Relaxed structures from a DFT study of the Ir2Si-terminated MnP-type IrSi(101) / 7.3 F atoms per nm² / Ir2Si-terminated MnP-type IrSi(101) junction

They can include metastable forms and reference structures, such as a clean host or a free molecule. Learned potentials proposed many of the starting structures, and made any amorphous part.

The stack (6 F, 70 Ir and 70 Si atoms), relaxed in r2SCAN under constraints:
146
Lattice="8.978 0 0 -3.537 9.0969 0 0 0 39" pbc="T T F"
Ir 0.856 2.078 6.511
Ir 5.336 2.075 6.5
Ir -0.323 5.111 6.511
Ir 4.157 5.107 6.5
Ir -1.502 8.143 6.511
Ir 2.978 8.139 6.5
Si 7.606 2.957 6.714
Si 6.427 5.989 6.714
Si 5.248 9.022 6.714
Si 3.153 1.226 7.238
Si 1.974 4.258 7.238
Si 0.795 7.29 7.238
Si 5.537 0.408 8.221
Si 4.358 3.44 8.221
Si 3.179 6.472 8.221
Si -0.095 1.709 8.745
Si -1.274 4.741 8.745
Si -2.452 7.773 8.745
Ir 6.655 2.587 8.947
Ir 5.476 5.62 8.947
Ir 4.297 8.652 8.947
Ir 2.175 2.591 8.959
Ir 0.996 5.623 8.959
Ir -0.183 8.656 8.959
Ir 0.958 0.372 10.652
Ir 5.456 0.376 10.664
Ir -0.221 3.405 10.652
Ir 4.277 3.408 10.664
Ir -1.4 6.437 10.652
Ir 3.098 6.441 10.664
Si 3.227 1.255 10.866
Si 2.048 4.287 10.866
Si 0.869 7.319 10.866
Si 6.574 2.556 11.39
Si 5.395 5.588 11.39
Si 4.216 8.62 11.39
Si 0.008 1.765 12.411
Si -1.209 4.769 12.385
Si -2.36 7.79 12.369
Si 2.182 6.097 12.85
Si 4.515 0.012 12.949
Si 3.258 3.025 12.891
Ir 6.756 0.951 13.122
Ir 5.584 3.885 13.076
Ir 1.094 4.025 13.101
Ir -0.072 6.928 13.077
Ir 4.461 6.955 13.079
Ir 2.25 0.814 13.162
Ir 2.129 7.684 14.677
Ir -0.163 1.921 14.803
Ir -1.257 4.713 14.82
Ir -2.377 7.528 14.837
Ir 4.337 1.88 14.85
Ir 3.225 4.812 14.85
Si 5.462 5.489 14.92
Si 4.47 8.719 14.945
Si 6.552 2.627 15.04
Si -0.074 6.913 15.516
Si 2.061 0.875 15.603
Si 0.969 4.025 15.571
Si 4.654 0.085 16.313
Si 3.339 3.129 16.531
Si 2.382 6.235 16.561
Ir 3.463 8.291 17.034
Si 5.683 7.408 17.055
Ir -0.993 8.278 17.201
Ir 1.235 2.421 17.282
Ir 0.384 5.474 17.381
F 6.653 2.455 17.523
F 5.528 5.932 17.669
F 4.201 3.527 17.812
Ir 0.107 0.242 18.38
Si 6.857 1.141 18.457
Ir 1.277 8.933 18.65
F -1.561 5.021 18.976
Si 1.497 4.109 19.152
F 7.111 2.419 19.788
Ir 1.324 6.241 19.932
Ir 3.504 8.116 19.93
Ir -1.066 8.235 19.874
Ir 1.439 2.024 20.025
F 5.132 3.943 20.047
Si 3.717 1.212 20.172
Si -1.011 5.905 20.241
Si -3.292 8.743 20.594
Si -0.63 2.923 20.952
Si 5.31 3.729 21.629
Si 4.398 6.706 21.625
Si 6.796 0.513 21.69
Si 0.883 5.425 22.113
Si -0.095 8.41 22.084
Si 2.412 2.468 22.188
Ir -1.401 4.696 22.228
Ir 4.711 1.43 22.313
Ir 2.101 7.528 22.349
Ir 0.053 1.228 22.351
Ir 3.205 4.788 22.394
Ir -2.376 7.485 22.372
Ir 2.415 0.696 24.004
Ir 1.1 3.695 23.989
Ir 5.589 3.763 24.039
Ir -0.024 6.698 24.031
Ir 6.889 0.528 24.083
Ir 4.478 6.77 24.089
Si 7.807 2.771 24.186
Si 6.677 5.868 24.275
Si -3.362 8.83 24.274
Si 4.587 1.514 24.772
Si 3.314 4.546 24.766
Si 2.141 7.554 24.778
Si 2.141 2.324 25.748
Si 0.962 5.356 25.748
Si -0.217 8.389 25.748
Si 7.773 1.023 26.273
Si 6.594 4.055 26.273
Si 5.415 7.088 26.273
Ir 1.024 0.144 26.475
Ir 5.503 0.14 26.487
Ir -0.155 3.176 26.475
Ir 4.324 3.173 26.487
Ir -1.334 6.209 26.475
Ir 3.145 6.205 26.487
Ir 2.222 2.356 28.192
Ir 6.721 2.359 28.18
Ir 1.043 5.388 28.192
Ir 5.542 5.391 28.18
Ir -0.136 8.42 28.192
Ir 4.363 8.424 28.18
Si 4.451 1.477 28.394
Si 3.272 4.509 28.394
Si 2.093 7.541 28.394
Si 1.105 0.176 28.918
Si -0.074 3.208 28.918
Si -1.253 6.24 28.918
Si 7.698 0.994 29.901
Si 6.519 4.026 29.901
Si 5.34 7.059 29.901
Si 3.173 2.725 30.425
Si 1.994 5.758 30.425
Si 0.815 8.79 30.425
Ir 0.903 1.843 30.639
Ir 5.402 1.846 30.628
Ir -0.276 4.875 30.639
Ir 4.223 4.879 30.628
Ir -1.455 7.907 30.639
Ir 3.044 7.911 30.628

One of the parted halves (2 F, 35 Ir and 35 Si atoms), relaxed in r2SCAN with the first 36 atoms held:
72
Lattice="8.978 0 0 -3.537 9.0969 0 0 0 39" pbc="T T F"
Ir 0.856 2.078 6.511
Ir 5.336 2.075 6.5
Ir -0.323 5.111 6.511
Ir 4.157 5.107 6.5
Ir -1.502 8.143 6.511
Ir 2.978 8.139 6.5
Si 7.606 2.957 6.714
Si 6.427 5.989 6.714
Si 5.248 9.022 6.714
Si 3.153 1.226 7.238
Si 1.974 4.258 7.238
Si 0.795 7.29 7.238
Si 5.537 0.408 8.221
Si 4.358 3.44 8.221
Si 3.179 6.472 8.221
Si -0.095 1.709 8.745
Si -1.274 4.741 8.745
Si -2.452 7.773 8.745
Ir 6.655 2.587 8.947
Ir 5.476 5.62 8.947
Ir 4.297 8.652 8.947
Ir 2.175 2.591 8.959
Ir 0.996 5.623 8.959
Ir -0.183 8.656 8.959
Ir 0.958 0.372 10.652
Ir 5.456 0.376 10.664
Ir -0.221 3.405 10.652
Ir 4.277 3.408 10.664
Ir -1.4 6.437 10.652
Ir 3.098 6.441 10.664
Si 3.227 1.255 10.866
Si 2.048 4.287 10.866
Si 0.869 7.319 10.866
Si 6.574 2.556 11.39
Si 5.395 5.588 11.39
Si 4.216 8.62 11.39
Si -2.398 7.797 12.338
Si 0.002 1.741 12.408
Si -1.173 4.782 12.414
Si 0.961 9.094 12.817
Si 2.102 6.015 12.882
Si 3.34 3.046 12.96
Ir 2.256 0.911 13.065
Ir 6.829 0.9 13.088
Ir 5.556 3.984 13.129
Ir 4.38 6.896 13.073
Ir -0.057 6.969 13.083
Ir 1.09 3.833 13.244
Ir 4.523 1.547 14.638
Ir -2.439 7.778 14.717
Si 6.696 2.641 14.849
Ir 2.077 7.811 14.823
Ir -1.403 5.013 14.854
Ir 3.181 4.955 14.937
Si 4.281 8.527 14.89
Ir -0.01 1.405 14.966
Si 5.382 5.707 15.038
Si 2.338 0.726 15.469
Si -0.219 7.171 15.464
Si 1.078 3.919 15.745
Si 3.579 3.077 16.244
Si 4.871 0.087 16.562
Si 2.159 6.225 16.605
Ir -1.078 3.217 16.767
Ir -0.041 5.638 17.093
Ir 1.57 2.066 17.195
Ir 5.589 2.19 17.163
Si 8.411 1.074 17.342
Ir -0.681 8.509 17.359
F 2.961 6.462 17.969
F 4.447 8.825 18.078
Si 3.582 1.576 18.276

One of the parted halves (4 F, 37 Ir and 37 Si atoms), relaxed in r2SCAN with the first 36 atoms held:
78
Lattice="8.978 0 0 -3.537 9.0969 0 0 0 39" pbc="T T F"
Si 2.08 2.629 26.129
Si 0.901 5.662 26.129
Si -0.278 8.694 26.129
Si 7.712 1.328 26.654
Si 6.533 4.361 26.654
Si 5.354 7.393 26.654
Ir 0.963 0.449 26.856
Ir 5.442 0.446 26.867
Ir -0.216 3.482 26.856
Ir 4.263 3.478 26.867
Ir -1.395 6.514 26.856
Ir 3.084 6.51 26.867
Ir 2.161 2.661 28.572
Ir 6.66 2.664 28.561
Ir 0.982 5.693 28.572
Ir 5.481 5.697 28.561
Ir -0.197 8.725 28.572
Ir 4.302 8.729 28.561
Si 4.39 1.782 28.774
Si 3.211 4.814 28.774
Si 2.032 7.847 28.774
Si 1.044 0.481 29.299
Si -0.135 3.513 29.299
Si -1.314 6.546 29.299
Si 7.638 1.299 30.281
Si 6.459 4.332 30.281
Si 5.28 7.364 30.281
Si 3.112 3.031 30.806
Si 1.933 6.063 30.806
Si 0.754 9.095 30.806
Ir 0.843 2.148 31.02
Ir 5.341 2.152 31.008
Ir -0.336 5.18 31.02
Ir 4.162 5.184 31.008
Ir -1.515 8.213 31.02
Ir 2.983 8.216 31.008
F 6.205 3.269 17.218
F 0.64 6.912 17.243
F 2.799 4.248 17.345
F 2.805 0.651 17.678
Si 0.287 6.575 18.744
Si 6.036 3.586 18.762
Si 2.97 4.243 18.925
Si 3.18 0.747 19.225
Ir -1.374 5.138 19.627
Ir 4.316 2.609 19.937
Ir 1.568 5.478 20.334
Ir 1.713 2.552 20.384
Ir 4.547 5.431 20.41
Ir -0.835 7.859 20.362
Si 1.198 0.428 20.906
Ir 6.729 2.686 20.925
Si -0.1 3.803 20.978
Si 6.553 6.202 21.343
Si 6.848 0.641 21.968
Si 4.255 7.132 21.979
Si 5.161 3.922 22.097
Ir -0.076 1.74 22.511
Si -0.132 8.692 22.455
Si 2.525 2.762 22.571
Si 0.823 5.681 22.624
Ir 4.678 1.586 22.729
Ir 2.086 7.847 22.736
Ir -2.534 8.076 22.743
Ir -1.282 4.595 22.844
Ir 3.097 5.078 22.794
Ir 6.866 0.881 24.435
Ir 2.335 1.024 24.366
Ir 1.106 3.932 24.427
Ir 5.471 4.032 24.448
Ir -0.13 7.029 24.39
Ir 4.431 7.095 24.452
Si 0.081 0.135 24.647
Si -2.364 6.151 24.583
Si 7.756 3.063 24.666
Si 4.513 1.807 25.136
Si 3.264 4.863 25.166
Si 2.083 7.864 25.155

One of the parted halves (4 F, 35 Ir and 35 Si atoms), relaxed in r2SCAN with the first 36 atoms held:
74
Lattice="8.978 0 0 -3.537 9.0969 0 0 0 39" pbc="T T F"
Ir 0.856 2.078 6.511
Ir 5.336 2.075 6.5
Ir -0.323 5.111 6.511
Ir 4.157 5.107 6.5
Ir -1.502 8.143 6.511
Ir 2.978 8.139 6.5
Si 7.606 2.957 6.714
Si 6.427 5.989 6.714
Si 5.248 9.022 6.714
Si 3.153 1.226 7.238
Si 1.974 4.258 7.238
Si 0.795 7.29 7.238
Si 5.537 0.408 8.221
Si 4.358 3.44 8.221
Si 3.179 6.472 8.221
Si -0.095 1.709 8.745
Si -1.274 4.741 8.745
Si -2.452 7.773 8.745
Ir 6.655 2.587 8.947
Ir 5.476 5.62 8.947
Ir 4.297 8.652 8.947
Ir 2.175 2.591 8.959
Ir 0.996 5.623 8.959
Ir -0.183 8.656 8.959
Ir 0.958 0.372 10.652
Ir 5.456 0.376 10.664
Ir -0.221 3.405 10.652
Ir 4.277 3.408 10.664
Ir -1.4 6.437 10.652
Ir 3.098 6.441 10.664
Si 3.227 1.255 10.866
Si 2.048 4.287 10.866
Si 0.869 7.319 10.866
Si 6.574 2.556 11.39
Si 5.395 5.588 11.39
Si 4.216 8.62 11.39
Si -2.402 7.786 12.348
Si 0.029 1.753 12.41
Si -1.221 4.778 12.412
Si 0.994 9.088 12.825
Si 2.166 6.079 12.88
Ir 2.298 0.851 13.042
Si 3.311 3.057 12.967
Ir 6.816 0.908 13.075
Ir 5.577 3.935 13.129
Ir -0.044 6.947 13.078
Ir 4.405 6.939 13.084
Ir 1.059 3.983 13.191
Ir 4.482 1.564 14.658
Ir -2.458 7.744 14.741
Ir 0.014 1.485 14.818
Ir -1.429 4.994 14.822
Ir 2.099 7.834 14.827
Si 4.308 8.597 14.941
Si 6.669 2.604 14.994
Ir 3.184 4.98 14.956
Si 2.27 0.729 15.439
Si -0.221 7.135 15.439
Si 5.392 5.727 15.54
Si 1.031 4.025 15.638
Si 3.521 3.078 16.281
Si 4.851 0.095 16.562
Si 2.131 6.263 16.618
Ir -0.881 3.149 16.811
Ir 1.528 2.111 17.116
Ir -0.059 5.66 17.115
Ir 5.529 2.193 17.229
F 5.486 5.903 17.154
Ir -0.731 8.526 17.3
F 2.886 6.575 17.993
Si 3.561 1.478 18.352
Si 7.095 2.784 18.76
F 3.461 1.629 19.939
F 7.349 2.895 20.316

One of the parted halves (2 F, 37 Ir and 37 Si atoms), relaxed in r2SCAN with the first 36 atoms held:
76
Lattice="8.978 0 0 -3.537 9.0969 0 0 0 39" pbc="T T F"
Si 2.08 2.629 26.129
Si 0.901 5.662 26.129
Si -0.278 8.694 26.129
Si 7.712 1.328 26.654
Si 6.533 4.361 26.654
Si 5.354 7.393 26.654
Ir 0.963 0.449 26.856
Ir 5.442 0.446 26.867
Ir -0.216 3.482 26.856
Ir 4.263 3.478 26.867
Ir -1.395 6.514 26.856
Ir 3.084 6.51 26.867
Ir 2.161 2.661 28.572
Ir 6.66 2.664 28.561
Ir 0.982 5.693 28.572
Ir 5.481 5.697 28.561
Ir -0.197 8.725 28.572
Ir 4.302 8.729 28.561
Si 4.39 1.782 28.774
Si 3.211 4.814 28.774
Si 2.032 7.847 28.774
Si 1.044 0.481 29.299
Si -0.135 3.513 29.299
Si -1.314 6.546 29.299
Si 7.638 1.299 30.281
Si 6.459 4.332 30.281
Si 5.28 7.364 30.281
Si 3.112 3.031 30.806
Si 1.933 6.063 30.806
Si 0.754 9.095 30.806
Ir 0.843 2.148 31.02
Ir 5.341 2.152 31.008
Ir -0.336 5.18 31.02
Ir 4.162 5.184 31.008
Ir -1.515 8.213 31.02
Ir 2.983 8.216 31.008
F 6.378 3.639 17.101
F 0.846 6.973 17.249
Si -0.041 6.743 18.543
Si 5.854 4.014 18.574
Ir 3.543 3.244 19.031
Ir -2.279 6.207 18.981
Ir 0.07 5.28 20.325
Ir -0.707 8.127 20.347
Si 3.45 1.345 20.381
Ir 5.775 2.379 20.353
Ir 1.194 2.592 20.39
Si 2.323 4.724 20.399
Ir 4.598 5.377 20.372
Si 1.005 0.378 20.832
Si -1.056 3.101 20.83
Si -2.215 6.216 21.269
Si 4.338 7.104 21.948
Si 6.708 0.907 21.99
Si 5.453 3.942 22.028
Si 2.258 2.759 22.521
Si 0.927 5.75 22.467
Si -0.132 8.634 22.583
Ir 4.388 1.645 22.691
Ir -0.136 1.763 22.739
Ir -1.246 4.618 22.746
Ir 3.159 5.013 22.733
Ir -2.526 8.081 22.707
Ir 2.187 7.878 22.764
Ir 2.287 0.982 24.424
Ir 6.728 1.036 24.447
Ir 1.118 4.021 24.419
Ir 5.548 3.956 24.424
Ir -0.074 6.975 24.382
Ir 4.48 6.991 24.432
Si -0.036 0.098 24.644
Si -1.138 3.103 24.644
Si -2.319 6.112 24.573
Si 2.142 7.889 25.148
Si 4.442 1.8 25.157
Si 3.29 4.854 25.154

One of the parted halves (3 F, 35 Ir and 35 Si atoms), relaxed in r2SCAN with the first 36 atoms held:
73
Lattice="8.978 0 0 -3.537 9.0969 0 0 0 39" pbc="T T F"
Ir 0.856 2.078 6.511
Ir 5.336 2.075 6.5
Ir -0.323 5.111 6.511
Ir 4.157 5.107 6.5
Ir -1.502 8.143 6.511
Ir 2.978 8.139 6.5
Si 7.606 2.957 6.714
Si 6.427 5.989 6.714
Si 5.248 9.022 6.714
Si 3.153 1.226 7.238
Si 1.974 4.258 7.238
Si 0.795 7.29 7.238
Si 5.537 0.408 8.221
Si 4.358 3.44 8.221
Si 3.179 6.472 8.221
Si -0.095 1.709 8.745
Si -1.274 4.741 8.745
Si -2.452 7.773 8.745
Ir 6.655 2.587 8.947
Ir 5.476 5.62 8.947
Ir 4.297 8.652 8.947
Ir 2.175 2.591 8.959
Ir 0.996 5.623 8.959
Ir -0.183 8.656 8.959
Ir 0.958 0.372 10.652
Ir 5.456 0.376 10.664
Ir -0.221 3.405 10.652
Ir 4.277 3.408 10.664
Ir -1.4 6.437 10.652
Ir 3.098 6.441 10.664
Si 3.227 1.255 10.866
Si 2.048 4.287 10.866
Si 0.869 7.319 10.866
Si 6.574 2.556 11.39
Si 5.395 5.588 11.39
Si 4.216 8.62 11.39
Si -2.389 7.791 12.337
Si -0.001 1.75 12.403
Si -1.2 4.78 12.412
Si 0.937 9.079 12.817
Si 2.153 6.027 12.878
Si 3.347 3.078 12.97
Ir 6.827 0.905 13.088
Ir 2.247 0.951 13.056
Ir 5.579 3.965 13.113
Ir -0.035 6.912 13.086
Ir 4.408 6.916 13.074
Ir 1.085 3.877 13.234
Ir 4.522 1.543 14.626
Ir -2.422 7.791 14.7
Si 6.689 2.658 14.845
Ir 2.084 7.819 14.814
Ir -1.451 5.028 14.855
Ir 3.233 4.994 14.934
Si 4.293 8.537 14.873
Ir -0.006 1.419 14.957
Si 2.339 0.736 15.457
Si 5.398 5.789 15.529
Si -0.22 7.176 15.454
Si 1.086 3.959 15.715
Si 3.595 3.094 16.218
Si 4.872 0.099 16.553
Si 2.164 6.233 16.599
Ir -1.07 3.233 16.75
Ir -0.038 5.648 17.084
F 5.46 6.054 17.13
Ir 1.575 2.103 17.17
Ir 5.596 2.199 17.154
Si 8.421 1.091 17.326
Ir -0.68 8.528 17.349
F 2.875 6.499 18.003
F 4.471 8.845 18.069
Si 3.58 1.599 18.259

One of the parted halves (3 F, 37 Ir and 37 Si atoms), relaxed in r2SCAN with the first 36 atoms held:
77
Lattice="8.978 0 0 -3.537 9.0969 0 0 0 39" pbc="T T F"
Si 2.08 2.629 26.129
Si 0.901 5.662 26.129
Si -0.278 8.694 26.129
Si 7.712 1.328 26.654
Si 6.533 4.361 26.654
Si 5.354 7.393 26.654
Ir 0.963 0.449 26.856
Ir 5.442 0.446 26.867
Ir -0.216 3.482 26.856
Ir 4.263 3.478 26.867
Ir -1.395 6.514 26.856
Ir 3.084 6.51 26.867
Ir 2.161 2.661 28.572
Ir 6.66 2.664 28.561
Ir 0.982 5.693 28.572
Ir 5.481 5.697 28.561
Ir -0.197 8.725 28.572
Ir 4.302 8.729 28.561
Si 4.39 1.782 28.774
Si 3.211 4.814 28.774
Si 2.032 7.847 28.774
Si 1.044 0.481 29.299
Si -0.135 3.513 29.299
Si -1.314 6.546 29.299
Si 7.638 1.299 30.281
Si 6.459 4.332 30.281
Si 5.28 7.364 30.281
Si 3.112 3.031 30.806
Si 1.933 6.063 30.806
Si 0.754 9.095 30.806
Ir 0.843 2.148 31.02
Ir 5.341 2.152 31.008
Ir -0.336 5.18 31.02
Ir 4.162 5.184 31.008
Ir -1.515 8.213 31.02
Ir 2.983 8.216 31.008
F 6.272 3.659 17.105
F 0.91 7.002 17.293
Si 5.924 4.049 18.625
Si 0.014 6.775 18.581
Ir 3.517 3.221 19.037
Ir -2.241 6.222 18.982
F 5.199 8.981 19.601
Ir 5.776 2.39 20.348
Ir 0.093 5.264 20.326
Si 3.403 1.339 20.404
Ir 1.233 2.595 20.431
Si 2.346 4.744 20.401
Ir 4.612 5.375 20.372
Ir -0.671 8.132 20.378
Si 0.882 0.305 20.684
Si -1.041 3.073 20.864
Si -2.21 6.235 21.27
Si 6.716 0.906 21.991
Si 5.453 3.943 22.029
Si 4.335 7.105 21.953
Si 2.266 2.746 22.543
Si 0.932 5.751 22.464
Si -0.16 8.64 22.615
Ir 4.408 1.633 22.688
Ir -0.128 1.737 22.728
Ir -1.249 4.627 22.738
Ir 3.165 5.008 22.735
Ir -2.544 8.104 22.686
Ir 2.173 7.892 22.756
Ir 2.281 0.989 24.423
Ir 5.555 3.939 24.422
Ir 1.117 4.022 24.416
Ir -0.076 6.961 24.38
Ir 4.471 7.008 24.432
Ir 6.732 1.033 24.452
Si -0.031 0.102 24.644
Si -1.13 3.099 24.635
Si -2.332 6.11 24.569
Si 2.136 7.89 25.145
Si 4.443 1.797 25.158
Si 3.296 4.856 25.154

One of the parted halves (1 F, 30 Ir and 31 Si atoms), relaxed in r2SCAN with the first 36 atoms held:
62
Lattice="8.978 0 0 -3.537 9.0969 0 0 0 39" pbc="T T F"
Ir 0.856 2.078 6.511
Ir 5.336 2.075 6.5
Ir -0.323 5.111 6.511
Ir 4.157 5.107 6.5
Ir -1.502 8.143 6.511
Ir 2.978 8.139 6.5
Si 7.606 2.957 6.714
Si 6.427 5.989 6.714
Si 5.248 9.022 6.714
Si 3.153 1.226 7.238
Si 1.974 4.258 7.238
Si 0.795 7.29 7.238
Si 5.537 0.408 8.221
Si 4.358 3.44 8.221
Si 3.179 6.472 8.221
Si -0.095 1.709 8.745
Si -1.274 4.741 8.745
Si -2.452 7.773 8.745
Ir 6.655 2.587 8.947
Ir 5.476 5.62 8.947
Ir 4.297 8.652 8.947
Ir 2.175 2.591 8.959
Ir 0.996 5.623 8.959
Ir -0.183 8.656 8.959
Ir 0.958 0.372 10.652
Ir 5.456 0.376 10.664
Ir -0.221 3.405 10.652
Ir 4.277 3.408 10.664
Ir -1.4 6.437 10.652
Ir 3.098 6.441 10.664
Si 3.227 1.255 10.866
Si 2.048 4.287 10.866
Si 0.869 7.319 10.866
Si 6.574 2.556 11.39
Si 5.395 5.588 11.39
Si 4.216 8.62 11.39
Si -0.049 1.749 12.397
Si -1.236 4.752 12.389
Si -2.312 7.813 12.395
Si 3.31 3.109 12.904
Si 2.258 6.038 12.897
Ir 1.036 3.954 13.03
Si 0.927 9.081 13.019
Ir 6.759 0.932 13.129
Ir 2.193 0.991 13.094
Ir 5.612 3.867 13.128
Ir 0.019 6.801 13.053
Ir 4.476 6.985 13.107
Ir 3.236 4.76 14.658
Ir 4.285 1.782 14.821
Ir -0.133 1.928 14.834
Ir -1.207 4.762 14.846
Ir -2.244 7.641 14.786
Ir 2.15 7.698 14.791
Si 4.435 8.686 14.923
Si 6.535 2.624 15.032
Si 5.449 5.582 15.005
Si 2.051 0.833 15.429
Si 1.095 3.978 15.422
Si -0.028 6.822 15.428
Si 4.974 0.177 16.247
F 4.987 0.165 17.832

One of the parted halves (5 F, 42 Ir and 41 Si atoms), relaxed in r2SCAN with the first 36 atoms held:
88
Lattice="8.978 0 0 -3.537 9.0969 0 0 0 39" pbc="T T F"
Si 2.08 2.629 26.129
Si 0.901 5.662 26.129
Si -0.278 8.694 26.129
Si 7.712 1.328 26.654
Si 6.533 4.361 26.654
Si 5.354 7.393 26.654
Ir 0.963 0.449 26.856
Ir 5.442 0.446 26.867
Ir -0.216 3.482 26.856
Ir 4.263 3.478 26.867
Ir -1.395 6.514 26.856
Ir 3.084 6.51 26.867
Ir 2.161 2.661 28.572
Ir 6.66 2.664 28.561
Ir 0.982 5.693 28.572
Ir 5.481 5.697 28.561
Ir -0.197 8.725 28.572
Ir 4.302 8.729 28.561
Si 4.39 1.782 28.774
Si 3.211 4.814 28.774
Si 2.032 7.847 28.774
Si 1.044 0.481 29.299
Si -0.135 3.513 29.299
Si -1.314 6.546 29.299
Si 7.638 1.299 30.281
Si 6.459 4.332 30.281
Si 5.28 7.364 30.281
Si 3.112 3.031 30.806
Si 1.933 6.063 30.806
Si 0.754 9.095 30.806
Ir 0.843 2.148 31.02
Ir 5.341 2.152 31.008
Ir -0.336 5.18 31.02
Ir 4.162 5.184 31.008
Ir -1.515 8.213 31.02
Ir 2.983 8.216 31.008
F 3.318 1.402 15.585
F 8.16 1.031 15.794
F 1.174 3.039 15.942
F 4.797 7.436 16.875
Si 3.511 1.074 17.143
Si 7.986 1.229 17.37
Si 1.206 3.25 17.536
Ir -0.62 7.98 17.595
Ir 5.73 1.773 17.73
Ir 0.34 5.495 17.766
Si 5.983 7.686 17.924
Si 5.427 3.987 18.305
Ir 1.014 0.779 18.519
Ir -0.984 3.281 18.629
Ir 3.25 2.943 18.689
Ir -2.088 5.733 18.774
Si 0.984 7.231 19.139
F 2.475 7.776 19.301
Ir -0.968 8.122 20.244
Ir 5.695 2.198 20.284
Ir 4.601 5.251 20.301
Ir 1.137 2.675 20.436
Ir 0.115 5.36 20.396
Si 3.316 1.334 20.488
Si 2.373 4.624 20.531
Si 0.606 0.399 20.828
Si -1.177 3.04 21
Si -2.282 6.157 21.144
Si 6.68 0.861 21.986
Si 5.413 3.864 21.995
Si 4.317 7.035 21.953
Si -0.146 8.577 22.452
Si 2.259 2.756 22.572
Si 0.955 5.774 22.553
Ir -2.557 8.01 22.598
Ir 4.387 1.598 22.695
Ir -0.154 1.76 22.732
Ir -1.258 4.669 22.726
Ir 3.206 5.025 22.779
Ir 2.19 7.887 22.806
Ir 2.286 0.925 24.408
Ir 5.565 3.913 24.405
Ir 1.115 4.007 24.426
Ir -0.116 7.039 24.378
Ir 4.501 7.013 24.438
Ir 6.722 1.054 24.453
Si -0.024 0.097 24.624
Si -1.135 3.118 24.648
Si -2.334 6.096 24.585
Si 4.431 1.789 25.149
Si 3.299 4.854 25.173
Si 2.133 7.892 25.167

One of the parted halves (2 F, 30 Ir and 31 Si atoms), relaxed in r2SCAN with the first 36 atoms held:
63
Lattice="8.978 0 0 -3.537 9.0969 0 0 0 39" pbc="T T F"
Ir 0.856 2.078 6.511
Ir 5.336 2.075 6.5
Ir -0.323 5.111 6.511
Ir 4.157 5.107 6.5
Ir -1.502 8.143 6.511
Ir 2.978 8.139 6.5
Si 7.606 2.957 6.714
Si 6.427 5.989 6.714
Si 5.248 9.022 6.714
Si 3.153 1.226 7.238
Si 1.974 4.258 7.238
Si 0.795 7.29 7.238
Si 5.537 0.408 8.221
Si 4.358 3.44 8.221
Si 3.179 6.472 8.221
Si -0.095 1.709 8.745
Si -1.274 4.741 8.745
Si -2.452 7.773 8.745
Ir 6.655 2.587 8.947
Ir 5.476 5.62 8.947
Ir 4.297 8.652 8.947
Ir 2.175 2.591 8.959
Ir 0.996 5.623 8.959
Ir -0.183 8.656 8.959
Ir 0.958 0.372 10.652
Ir 5.456 0.376 10.664
Ir -0.221 3.405 10.652
Ir 4.277 3.408 10.664
Ir -1.4 6.437 10.652
Ir 3.098 6.441 10.664
Si 3.227 1.255 10.866
Si 2.048 4.287 10.866
Si 0.869 7.319 10.866
Si 6.574 2.556 11.39
Si 5.395 5.588 11.39
Si 4.216 8.62 11.39
Si -0.058 1.731 12.398
Si -1.193 4.749 12.38
Si -2.345 7.831 12.396
Si 3.375 3.111 12.892
Si 2.192 6.016 12.909
Si 0.918 9.094 12.998
Ir 6.752 0.895 13.115
Ir 2.233 1.034 13.059
Ir 1.098 3.837 13.05
Ir 5.668 3.822 13.13
Ir -0.06 6.849 13.075
Ir 4.406 7.059 13.128
Ir 3.294 4.758 14.583
Ir -0.057 1.73 14.849
Ir 4.349 1.784 14.826
Ir -1.106 4.624 14.8
Si 5.587 5.658 14.797
Ir 2.027 7.685 14.808
Ir -2.39 7.956 14.791
Si 6.618 2.562 15.048
Si 4.242 8.646 15.002
Si 2.167 0.998 15.449
Si -0.209 6.834 15.418
Si 1.12 3.894 15.518
Si 4.911 0.157 16.286
F 1.394 3.986 17.096
F 4.894 0.15 17.866

One of the parted halves (4 F, 42 Ir and 41 Si atoms), relaxed in r2SCAN with the first 36 atoms held:
87
Lattice="8.978 0 0 -3.537 9.0969 0 0 0 39" pbc="T T F"
Si 2.08 2.629 26.129
Si 0.901 5.662 26.129
Si -0.278 8.694 26.129
Si 7.712 1.328 26.654
Si 6.533 4.361 26.654
Si 5.354 7.393 26.654
Ir 0.963 0.449 26.856
Ir 5.442 0.446 26.867
Ir -0.216 3.482 26.856
Ir 4.263 3.478 26.867
Ir -1.395 6.514 26.856
Ir 3.084 6.51 26.867
Ir 2.161 2.661 28.572
Ir 6.66 2.664 28.561
Ir 0.982 5.693 28.572
Ir 5.481 5.697 28.561
Ir -0.197 8.725 28.572
Ir 4.302 8.729 28.561
Si 4.39 1.782 28.774
Si 3.211 4.814 28.774
Si 2.032 7.847 28.774
Si 1.044 0.481 29.299
Si -0.135 3.513 29.299
Si -1.314 6.546 29.299
Si 7.638 1.299 30.281
Si 6.459 4.332 30.281
Si 5.28 7.364 30.281
Si 3.112 3.031 30.806
Si 1.933 6.063 30.806
Si 0.754 9.095 30.806
Ir 0.843 2.148 31.02
Ir 5.341 2.152 31.008
Ir -0.336 5.18 31.02
Ir 4.162 5.184 31.008
Ir -1.515 8.213 31.02
Ir 2.983 8.216 31.008
F 3.284 1.352 15.569
F 0.942 2.822 16.005
F 4.9 7.463 16.586
Si 3.57 0.99 17.108
Si 1.086 3.076 17.592
Ir -0.599 7.903 17.559
Ir 5.712 1.82 17.713
Si 5.999 7.656 17.728
Ir 0.354 5.407 17.779
Si 7.896 1.188 17.944
Si 5.358 4.011 18.281
Ir 1.071 0.665 18.519
Ir 3.215 2.903 18.659
Ir -2.139 5.745 18.684
Ir -1.051 3.351 18.799
Si 1.038 7.212 19.075
F 2.555 7.699 19.212
Ir 4.53 5.232 20.246
Ir 5.743 2.234 20.331
Ir -0.862 8.096 20.277
Ir 1.122 2.625 20.427
Ir 0.09 5.402 20.383
Si 3.369 1.332 20.469
Si 2.318 4.586 20.527
Si 0.74 0.328 20.842
Si -2.382 6.199 20.963
Si -1.13 3.11 21.207
Si 6.694 0.857 21.985
Si 5.406 3.911 21.984
Si 4.303 7.011 21.954
Si -0.117 8.594 22.488
Si 2.237 2.722 22.566
Si 0.94 5.776 22.554
Ir -2.51 7.861 22.612
Ir -0.093 1.583 22.716
Ir 4.389 1.619 22.7
Ir -1.376 4.951 22.716
Ir 3.185 5.002 22.765
Ir 2.201 7.873 22.804
Ir 2.289 0.919 24.413
Ir 6.736 1.042 24.446
Ir 1.076 4.009 24.394
Ir 5.551 3.962 24.403
Ir -0.082 7.041 24.409
Ir 4.492 6.987 24.446
Si -0.02 0.067 24.641
Si -1.152 3.135 24.564
Si -2.337 6.121 24.657
Si 4.446 1.796 25.144
Si 3.283 4.849 25.171
Si 2.132 7.889 25.171
